Relaxed surfaces of SiAsPd6 (Pmc21)

Miller indices refer to the conventional cell with roughly a = 7.6 Å, b = 5.2 Å, c = 5.9 Å. A slab's termination, or an adsorbate's site, needn't be the most stable one. Unless it was free, the lattice is the bulk crystal's, which may come from another functional.

A (110) slab (6 As, 36 Pd and 6 Si atoms), relaxed in r2SCAN:
48
Lattice="6.0409 0 0 0 9.2391 0 0 0 26.03" pbc="T T F"
As 0.673 2.289 7.358
Pd 3.041 2.508 7.499
Pd 0.002 7.111 7.461
Pd 5.122 0.506 7.601
Pd 3.954 5.175 7.617
Si 2.276 6.806 7.833
Pd 1.184 4.67 8.176
Pd 1.819 9.195 8.157
Pd 5.171 3.061 9.154
Pd 3.989 7.622 9.192
As 3.621 1.004 9.471
Si 5.404 5.552 9.487
Pd 1.823 2.554 10.02
Pd 1.131 7.06 9.97
Pd 5.919 0.477 10.283
Pd 3.181 5.034 10.287
Pd 0.051 4.327 11.477
Pd 3.029 8.949 11.489
Pd 4.963 6.857 11.743
Pd 4.089 2.306 11.805
Si 2.28 3.805 12.118
As 0.737 8.459 12.12
Pd 1.979 6.286 12.514
Pd 1.023 1.783 12.569
Pd 5 0.131 13.516
Pd 4.043 4.634 13.461
Si 5.3 2.612 13.912
As 3.757 7.197 13.91
Pd 1.069 4.112 14.225
Pd 1.943 8.799 14.287
Pd 0.008 6.707 14.541
Pd 3.072 2.091 14.553
Pd 0.16 1.383 15.743
Pd 2.898 5.94 15.747
Pd 4.844 3.863 16.01
Pd 4.152 8.596 16.06
Si 2.384 0.865 16.543
As 0.601 5.413 16.559
Pd 0.968 8.034 16.838
Pd 2.15 3.356 16.876
Pd 4.205 1.747 17.854
Pd 4.839 6.461 17.872
Si 5.296 8.851 18.197
Pd 0.933 1.242 18.413
Pd 2.101 5.911 18.429
Pd 0.021 3.909 18.531
Pd 3.023 8.545 18.569
As 3.693 4.128 18.672

A (010) slab (4 As, 24 Pd and 4 Si atoms), relaxed in r2SCAN:
32
Lattice="6.0409 0 0 0 7.5831 0 0 0 23.9448" pbc="T T F"
Pd 1.807 2.237 7.391
Pd 1.807 5.346 7.391
As 3.648 3.792 7.626
Pd 0.031 0 7.792
Si 2.299 0 8.156
Pd 5.828 3.792 8.648
Pd 4.005 1.438 8.913
Pd 4.005 6.145 8.913
Pd 1.206 1.423 9.932
Pd 1.206 6.16 9.932
Pd 3.049 3.792 10.039
Si 5.383 0 10.307
As 0.786 3.792 10.859
Pd 3.233 0 11.381
Pd 5.018 2.287 11.447
Pd 5.018 5.296 11.447
Pd 1.998 2.287 12.497
Pd 1.998 5.296 12.497
Pd 0.213 0 12.564
As 3.807 3.792 13.086
Si 2.363 0 13.637
Pd 0.029 3.792 13.906
Pd 4.227 1.423 14.013
Pd 4.227 6.16 14.013
Pd 0.985 1.438 15.032
Pd 0.985 6.145 15.032
Pd 2.808 3.792 15.296
Si 5.319 0 15.789
Pd 3.052 0 16.153
As 0.627 3.792 16.319
Pd 4.827 2.237 16.553
Pd 4.827 5.346 16.553

A (100) slab (4 As, 24 Pd and 4 Si atoms), relaxed in r2SCAN with the first 10 atoms held:
32
Lattice="5.2781 0 0 0 6.0409 0 0 0 27.9098" pbc="T T F"
Pd 0.422 1.06 12.366
Pd 4.856 4.08 12.366
Pd 3.085 1.949 13.187
Pd 2.193 4.97 13.187
As 1.483 0.668 14.723
Pd 0.826 2.989 14.723
As 3.795 3.689 14.723
Pd 4.452 6.009 14.723
Pd 3.085 1.949 16.259
Pd 2.193 4.97 16.259
As 1.564 0.689 7.061
As 3.714 3.71 7.061
Pd 0.748 2.965 7.338
Pd 4.53 5.985 7.338
Pd 3.103 1.975 8.635
Pd 2.175 4.996 8.635
Pd 0.453 1.076 9.52
Pd 4.825 4.097 9.52
Pd 3.383 0.083 10.913
Si 4.165 2.33 10.924
Pd 1.895 3.103 10.913
Si 1.114 5.35 10.924
Pd 0.424 1.048 17.045
Pd 4.854 4.068 17.045
Pd 3.474 0.063 18.456
Pd 1.805 3.083 18.456
Si 4.141 2.348 18.559
Si 1.137 5.369 18.559
Pd 0.426 1.094 19.929
Pd 4.852 4.115 19.929
Pd 3.024 1.913 20.557
Pd 2.254 4.933 20.557

A (101) slab (6 As, 36 Pd and 6 Si atoms), relaxed in r2SCAN with the first 16 atoms held:
48
Lattice="5.2781 0 0 0 9.6951 0 0 0 27.2995" pbc="T T F"
Pd 0.422 3.303 11.865
Si 4.149 5.216 11.965
Pd 4.856 7.428 12.44
Pd 4.452 0.779 12.48
Pd 1.88 5.693 12.564
Pd 2.193 8.625 12.624
As 1.483 1.215 13.027
Pd 3.085 3.215 13.072
Pd 4.856 5.185 14.227
Si 1.129 7.098 14.327
Pd 0.826 2.661 14.842
Pd 0.422 9.31 14.802
Pd 3.398 7.575 14.926
Pd 3.085 0.812 14.987
As 3.795 3.097 15.39
Pd 2.193 5.097 15.435
Si 4.176 1.617 7.431
Pd 0.348 9.487 7.436
Pd 1.899 2.06 7.842
Pd 4.846 3.811 7.859
Pd 4.49 6.839 7.94
As 1.617 7.232 7.909
Pd 2.263 4.936 8.033
Pd 3.035 9.266 8.345
Si 1.149 3.439 9.614
Pd 4.94 1.455 9.652
Pd 0.853 8.504 10.005
Pd 0.37 5.617 10.14
Pd 3.406 3.793 10.245
Pd 3.008 6.726 10.24
Pd 2.245 1.298 10.718
As 3.834 8.972 10.653
Pd 0.41 7.055 16.587
Si 4.146 8.964 16.708
Pd 4.915 1.471 17.153
Pd 4.506 4.563 17.152
Pd 1.863 9.422 17.246
Pd 2.246 2.655 17.284
As 1.533 4.931 17.796
Pd 3.097 6.967 17.82
Pd 4.864 8.904 18.976
Si 1.142 1.104 19.117
Pd 0.394 3.273 19.366
Pd 3.403 1.57 19.49
Pd 3.165 4.609 19.578
Pd 0.731 6.361 19.551
Pd 2.166 8.735 19.891
As 3.754 6.887 20.231

A (210) slab (8 As, 48 Pd and 8 Si atoms), relaxed in r2SCAN:
64
Lattice="6.0409 0 0 0 12.9975 0 0 0 26.3406" pbc="T T F"
Pd 4.028 12.589 7.275
Pd 0.026 1.459 7.738
As 3.639 8.084 7.667
Pd 1.16 11.855 7.729
Si 2.279 0.981 7.963
Pd 5.054 10.045 8.073
Pd 5.876 7.385 8.316
Pd 4.979 3.867 8.623
Pd 1.814 9.322 8.614
Pd 3.044 6.089 8.944
Pd 1.989 3.186 8.98
As 0.736 5.349 9.193
Si 5.401 12.23 9.196
Pd 3.997 1.292 9.555
Pd 3.146 11.527 9.701
Pd 1.127 0.559 10.084
Pd 4.009 8.381 10.258
Pd 0.019 10.354 10.634
As 3.696 3.618 10.694
Pd 1.125 7.648 10.775
Pd 5.073 5.755 10.969
Si 2.273 9.75 11.026
Pd 6.021 2.965 11.104
Pd 1.917 5.027 11.505
Pd 4.964 12.69 11.683
Pd 3.008 1.748 12.133
Pd 1.964 11.919 12.198
Si 5.354 7.956 12.256
As 0.698 1.151 12.52
Pd 4.025 9.977 12.634
Pd 3.14 7.254 12.772
Pd 1.078 9.27 13.131
Pd 4.099 4.14 13.21
Pd 0.119 6.155 13.569
Pd 1.005 3.433 13.706
As 3.718 12.258 13.821
Pd 4.984 1.491 14.143
Si 2.333 5.454 14.085
Pd 6.029 11.662 14.207
Pd 1.943 0.72 14.658
Pd 4.938 8.382 14.835
Pd 3.001 10.444 15.237
Si 5.293 3.66 15.315
Pd 2.053 7.655 15.372
Pd 4.145 5.762 15.565
As 0.676 9.792 15.647
Pd 3.039 3.056 15.707
Pd 0.989 5.029 16.083
Pd 4.147 12.85 16.256
Pd 0.126 1.883 16.64
Pd 0.977 12.118 16.786
Si 2.381 1.18 17.145
As 3.756 8.061 17.148
Pd 0.023 7.321 17.397
Pd 5.01 10.224 17.361
Pd 4.834 4.088 17.727
Pd 1.958 9.543 17.718
Pd 2.855 6.025 18.025
Pd 2.034 3.365 18.268
Si 5.299 12.429 18.378
Pd 4.181 1.555 18.612
Pd 3.047 11.951 18.603
As 0.618 5.326 18.673
Pd 1.007 0.821 19.065

A (011) slab (6 As, 36 Pd and 6 Si atoms), relaxed in r2SCAN with the first 16 atoms held:
48
Lattice="7.5831 0 0 0 8.0219 0 0 0 25.4811" pbc="T T F"
Pd 3.792 1.877 11.115
Pd 0 5.851 11.236
Pd 2.255 7.507 11.389
Pd 5.328 7.507 11.389
Si 0 3.659 12.154
Si 0 7.92 12.441
Pd 2.255 4.646 12.705
Pd 5.328 4.646 12.705
Pd 1.434 1.876 12.773
Pd 6.149 1.876 12.773
As 3.792 6.665 13.068
As 3.792 2.869 13.314
Pd 1.434 7.068 14.124
Pd 6.149 7.068 14.124
Pd 3.792 0.689 14.346
Pd 0 4.575 14.366
Pd 3.792 5.979 7.274
Pd 2.111 3.851 7.45
Pd 5.472 3.851 7.45
Pd 0 2.18 7.521
Si 0 0.057 8.384
Si 0 4.402 8.432
Pd 2.25 1.057 8.792
Pd 5.333 1.057 8.792
Pd 1.428 6.3 8.823
Pd 6.155 6.3 8.823
As 3.792 3.084 8.944
As 3.792 7.267 9.223
Pd 1.426 3.569 10.186
Pd 6.157 3.569 10.186
Pd 3.792 5.112 10.337
Pd 0 1.147 10.454
Pd 0 1.297 15.237
Pd 3.792 5.465 15.18
Pd 2.324 2.968 15.33
Pd 5.259 2.968 15.33
Si 0 7.045 16.106
Si 0 3.393 16.387
Pd 2.306 7.99 16.638
Pd 5.277 7.99 16.638
Pd 1.451 5.3 16.779
Pd 6.132 5.3 16.779
As 3.792 1.884 17.069
As 3.792 6.302 17.515
Pd 1.429 2.441 17.906
Pd 6.154 2.441 17.906
Pd 3.792 4.025 18.017
Pd 0 0.052 18.12

A (111) slab (6 As, 36 Pd and 6 Si atoms), relaxed in r2SCAN with the first 19 atoms held:
48
Lattice="8.0219 0 0 3.4728 8.5616 0 0 0 24.5207" pbc="T T F"
Pd 7.9 2.502 10.205
Pd 5.07 5.67 10.34
Pd 10.321 6.429 10.66
Pd 3.988 1.2 10.921
Pd 2.37 3.66 11.085
Pd 7.9 5.043 11.537
As 8.303 7.621 11.696
Pd 5.644 3.268 11.833
As 4.077 7.507 11.913
Pd 6.849 0.589 12.087
Pd 1.597 1.284 12.529
Si 7.836 2.842 12.646
Pd 6.256 7.028 12.827
Si 3.574 2.709 12.9
Pd 3.988 5.195 13.015
Pd 9.618 6.683 13.486
Pd 4.427 0.657 13.725
Pd 1.597 3.825 13.86
Pd 6.849 4.584 14.181
Pd 5.764 8.181 7.421
Pd 7.531 3.16 7.538
Pd 5.705 5.425 7.702
As 8.301 0.907 7.977
Pd 3.423 6.875 8.216
As 4.168 0.816 8.291
Pd 9.187 5.125 8.454
Pd 2.317 2.419 8.565
Pd 5.096 3.021 9.02
Si 3.382 4.625 9
Pd 6.315 0.318 9.29
Si 7.051 4.584 9.384
Pd 7.478 7.092 9.471
Pd 1.499 0.033 9.994
Pd 3.983 7.932 14.389
Pd 6.873 1.814 14.535
Pd 4.362 3.206 15.093
Pd 2.17 1.44 15.312
As 4.806 5.754 15.298
As 8.449 5.721 15.699
Pd 6.768 7.461 15.674
Pd 9.571 8.002 16.017
Si 4.333 1.013 16.139
Pd 2.672 5.154 16.185
Si 8.08 0.928 16.398
Pd 8.515 3.281 16.38
Pd 6.328 4.891 16.906
Pd 6.104 2.126 17.119
Pd 4.195 7.401 17.073
